Relaxed structures: SrLaTi2O6

In SrLaTi2O6, one O atom in 24 (site 3 of 4) was replaced by H, C or N. All runs used one cell of 40 atoms, in which the atoms and the lattice relaxed.

SrLaTi2O6 (Pmn21), relaxed in r2SCAN:
{"group": "Pmn2_1", "cell": {"a": 7.837, "b": 5.542, "c": 5.553}, "sites": [["La", "2a", 0, 0.7319, 0.4951], ["O", "2a", 0, 0.2562, 0.5437], ["O", "2a", 0, 0.7543, 0.9423], ["O", "4b", 0.222, 0.9758, 0.2728], ["O", "4b", 0.2253, 0.4821, 0.2308], ["Sr", "2a", 0, 0.2362, 0.0003], ["Ti", "4b", 0.2496, 0.2495, 0.4985]]}

SrLaTi2O6 (Pmn21), relaxed in PBEsol:
{"group": "Pmn2_1", "cell": {"a": 7.796, "b": 5.512, "c": 5.517}, "sites": [["La", "2a", 0, 0.7273, 0.4947], ["O", "2a", 0, 0.2577, 0.5452], ["O", "2a", 0, 0.7554, 0.9408], ["O", "4b", 0.2209, 0.972, 0.2765], ["O", "4b", 0.2246, 0.4785, 0.2272], ["Sr", "2a", 0, 0.2327, 0.0006], ["Ti", "4b", 0.2496, 0.2493, 0.4984]]}

H substituting for O (site 3 of 4) in SrLaTi2O6 (Pmn21), 1 in 24, relaxed in r2SCAN:
40
Lattice="0.0014 5.5373 5.552 0.0023 -5.5426 5.5573 7.8558 -5.5406 0.0053" pbc="T T T"
O 1.758 -0.111 1.498
O 6.149 -5.713 1.556
O 3.919 -4.218 2.418
La 7.855 -7.032 2.763
Ti 5.881 -4.168 2.767
Ti 1.983 -4.117 2.8
Sr 3.929 -1.284 2.761
O 7.847 -4.112 3.028
O 5.681 -2.649 4.032
O 2.143 -2.676 4.064
O 2.186 -5.433 4.253
O 5.662 -5.382 4.322
O 2.179 0.143 4.316
O 5.692 0.15 4.319
O 7.852 -1.383 5.242
O 0.013 -1.299 5.294
Sr 7.831 -4.21 5.544
Ti 1.978 -1.409 5.508
La 3.946 1.518 5.491
Sr 7.857 -9.799 5.564
Ti 5.909 -6.922 5.551
La 3.933 -4.07 5.57
Ti 5.871 -1.386 5.558
O 3.929 -6.976 5.78
O 3.921 -1.396 5.826
O 6.085 -8.441 6.816
O 6.065 -2.905 6.813
O 1.778 2.642 6.822
O 1.759 -2.816 6.866
O 6.071 -5.707 7.103
H 1.75 -0.132 7.062
O 3.93 -4.164 8.053
La 7.796 -7.073 8.34
Ti 5.915 -4.169 8.326
Ti 1.953 -4.148 8.334
Sr 3.964 -1.332 8.366
O 0.027 1.346 8.518
O 2.156 -2.67 9.611
O 5.782 -2.65 9.59
Ti 1.968 -1.389 11.093

H substituting for O (site 3 of 4) in SrLaTi2O6 (Pmn21), 1 in 24, relaxed in PBEsol:
40
Lattice="0.0025 5.5065 5.5141 0.002 -5.5117 5.5193 7.8105 -5.5087 0.0058" pbc="T T T"
O 1.74 -0.128 1.505
O 6.122 -5.696 1.561
O 3.897 -4.2 2.392
Ti 5.848 -4.145 2.748
La 0.001 -1.508 2.741
Sr 3.907 -1.259 2.742
Ti 1.973 -4.095 2.777
O 7.8 -4.083 3.016
O 2.135 -2.644 4.018
O 5.641 -2.619 3.991
O 2.183 -5.384 4.242
O 5.62 -5.335 4.308
O 2.173 0.16 4.302
O 5.654 0.166 4.307
O 7.806 -1.37 5.2
O 0.015 -1.284 5.255
Sr 7.811 -9.762 5.528
Ti 5.874 -6.881 5.514
Sr 7.787 -4.2 5.508
La 3.908 -4.021 5.531
Ti 1.967 -1.397 5.47
Ti 5.84 -1.377 5.52
La 3.92 1.528 5.453
O 3.907 -6.945 5.748
O 3.897 -1.393 5.795
O 6.056 -8.407 6.756
O 6.035 -2.903 6.753
O 1.743 -2.818 6.801
O 1.766 2.61 6.757
H 1.735 -0.15 7.032
O 6.042 -5.691 7.072
O 3.908 -4.142 7.994
La 7.755 -7.051 8.278
Ti 1.942 -4.125 8.276
Ti 5.88 -4.146 8.27
Sr 3.944 -1.307 8.314
O 0.03 1.34 8.464
O 2.145 -2.633 9.524
O 5.749 -2.62 9.511
Ti 1.957 -1.38 11.017

C substituting for O (site 3 of 4) in SrLaTi2O6 (Pmn21), 1 in 24, relaxed in r2SCAN:
40
Lattice="-0.008 5.6393 5.6475 0.0085 -5.5054 5.5138 7.8048 -5.5839 -0.0664" pbc="T T T"
O 5.897 -5.582 1.337
O 1.641 -2.596 1.503
O 3.937 -3.943 2.478
La 7.786 -6.934 2.702
Ti 5.86 -4.14 2.733
Sr 3.9 -1.393 2.772
O 7.8 -4.391 2.945
O 2.261 -5.59 4.11
O 5.543 -5.49 4.15
O 5.824 -2.738 4.135
O 2.244 -0.036 4.068
O 5.542 0.074 4.208
O 2.087 -2.884 4.292
O 2.011 2.726 4.322
O 7.784 -6.818 5.139
O -0.003 4.405 5.354
Ti 1.966 -6.895 5.487
Ti 5.841 -6.914 5.486
Sr 0.025 -4.076 5.527
La 3.841 -4.083 5.46
Sr 7.771 -4.098 5.504
Ti 5.852 -1.336 5.548
Ti 1.94 -1.275 5.589
La 3.859 1.406 5.612
O 3.913 -7.101 5.735
O 3.937 -1.559 5.753
O 1.916 -5.407 6.82
O 6.177 -8.268 6.877
O 5.971 -5.525 6.926
C 1.906 0.14 6.912
O 1.627 -2.653 7.046
O 6.156 -2.693 6.951
O 3.906 -3.934 8.017
Ti 1.956 -4.1 8.295
Ti 5.845 -4.077 8.318
Sr 3.896 -1.313 8.329
La 0.031 -1.214 8.315
Ti 1.937 1.461 8.322
O 7.78 -4.23 8.593
O 5.762 -2.66 9.705

C substituting for O (site 3 of 4) in SrLaTi2O6 (Pmn21), 1 in 24, relaxed in PBEsol:
40
Lattice="-0.0089 5.6099 5.6188 0.01 -5.4725 5.4816 7.7588 -5.5544 -0.0677" pbc="T T T"
O 5.87 -5.546 1.323
O 1.614 -2.574 1.504
O 3.912 -3.91 2.442
La 7.726 -6.881 2.675
Ti 5.824 -4.114 2.717
Sr 3.881 -1.387 2.754
O 7.755 -4.379 2.942
O 2.249 -0.041 4.044
O 2.265 -5.564 4.076
O 5.495 -5.465 4.118
O 5.779 -2.731 4.119
O 5.49 0.069 4.179
O 2.088 -2.884 4.285
O 2.007 2.698 4.312
O 7.74 -6.775 5.09
O -0.002 4.388 5.31
La 3.829 -4.07 5.434
Ti 1.957 -6.854 5.454
Ti 5.809 -6.876 5.453
Sr 7.733 -4.073 5.476
Sr 0.025 -4.047 5.499
Ti 1.928 -1.275 5.549
Ti 5.815 -1.328 5.515
La 3.828 1.391 5.581
O 3.891 -7.068 5.716
O 3.912 -1.557 5.737
O 6.163 -8.211 6.845
O 1.901 -5.368 6.774
O 5.944 -5.485 6.88
O 6.137 -2.67 6.918
C 1.892 0.143 6.873
O 1.598 -2.626 7.015
O 3.882 -3.901 7.953
Ti 1.946 -4.073 8.248
Ti 5.812 -4.051 8.274
Sr 3.867 -1.303 8.277
La 0.036 -1.188 8.264
Ti 1.925 1.467 8.285
O 7.736 -4.213 8.56
O 5.721 -2.648 9.656

N substituting for O (site 3 of 4) in SrLaTi2O6 (Pmn21), 1 in 24, relaxed in r2SCAN:
40
Lattice="-0.0016 5.6007 5.6126 0.0025 -5.5095 5.5215 7.796 -5.558 -0.0449" pbc="T T T"
O 5.901 -5.548 1.342
O 1.881 0.022 1.368
O 3.914 -3.972 2.472
Ti 5.858 -4.144 2.744
La 0.023 -1.378 2.774
Sr 3.888 -1.384 2.778
O 0.001 1.201 3.013
O 2.257 -5.516 4.148
O 2.257 0.03 4.149
O 5.537 -5.495 4.152
O 2.036 -2.78 4.179
O 5.792 -2.756 4.158
O 5.535 0.056 4.193
O 2.021 2.779 4.22
O 7.786 -6.777 5.188
O 0 4.368 5.306
Ti 5.834 -6.902 5.505
Sr 0.013 -4.102 5.524
La 3.858 -4.085 5.476
Sr 7.786 -4.117 5.523
Ti 5.855 -1.344 5.547
Ti 1.947 -1.298 5.593
La 3.868 1.41 5.586
O 3.901 -7.09 5.745
O 3.912 -1.555 5.766
O 6.161 -8.251 6.911
O 5.944 -5.511 6.917
N 1.889 0.068 6.938
O 1.638 -2.702 6.969
O 6.157 -2.691 6.961
O 1.637 2.9 7.026
O 3.9 -3.953 8.002
Ti 1.951 -4.108 8.302
Ti 5.839 -4.097 8.311
La 0.024 -1.278 8.301
Sr 3.9 -1.329 8.328
Ti 1.944 1.413 8.308
O 7.783 -4.267 8.563
O 5.76 -2.704 9.718
Ti 1.953 -1.296 11.117

N substituting for O (site 3 of 4) in SrLaTi2O6 (Pmn21), 1 in 24, relaxed in PBEsol:
40
Lattice="0.0009 5.5391 5.5531 0.0017 -5.4972 5.5111 7.7713 -5.5188 -0.0192" pbc="T T T"
O 6.031 -5.634 1.481
O 1.734 -0.125 1.5
O 3.901 -4.093 2.439
Ti 5.845 -4.131 2.749
La 0.028 -1.491 2.741
Sr 3.878 -1.307 2.778
O 0.007 1.375 3.028
O 2.132 -2.65 4.041
O 5.663 -2.656 4.053
O 2.214 0.14 4.241
O 2.204 -5.369 4.27
O 5.568 -5.375 4.254
O 5.554 0.145 4.274
O 7.76 -6.835 5.146
O 0.003 4.231 5.208
La 3.857 -3.98 5.448
Ti 1.947 -6.871 5.499
Ti 5.816 -6.88 5.501
Sr 0.004 -4.184 5.512
Sr 7.763 -4.198 5.519
Ti 5.84 -1.354 5.521
La 3.844 1.471 5.547
Ti 1.94 -1.316 5.561
O 3.886 -6.962 5.775
O 3.901 -1.455 5.777
O 6.071 -8.337 6.795
O 1.704 -2.842 6.8
O 6.075 -2.812 6.821
O 1.699 2.717 6.834
O 6.053 -5.619 7.014
N 1.76 -0.085 7.017
O 3.888 -4.1 7.917
La 0.03 -1.432 8.24
Ti 1.945 -4.117 8.265
Ti 5.82 -4.11 8.279
Sr 3.892 -1.27 8.292
Ti 1.929 1.359 8.258
O 7.758 -4.094 8.564
O 2.131 -2.632 9.571
O 5.632 -2.637 9.58
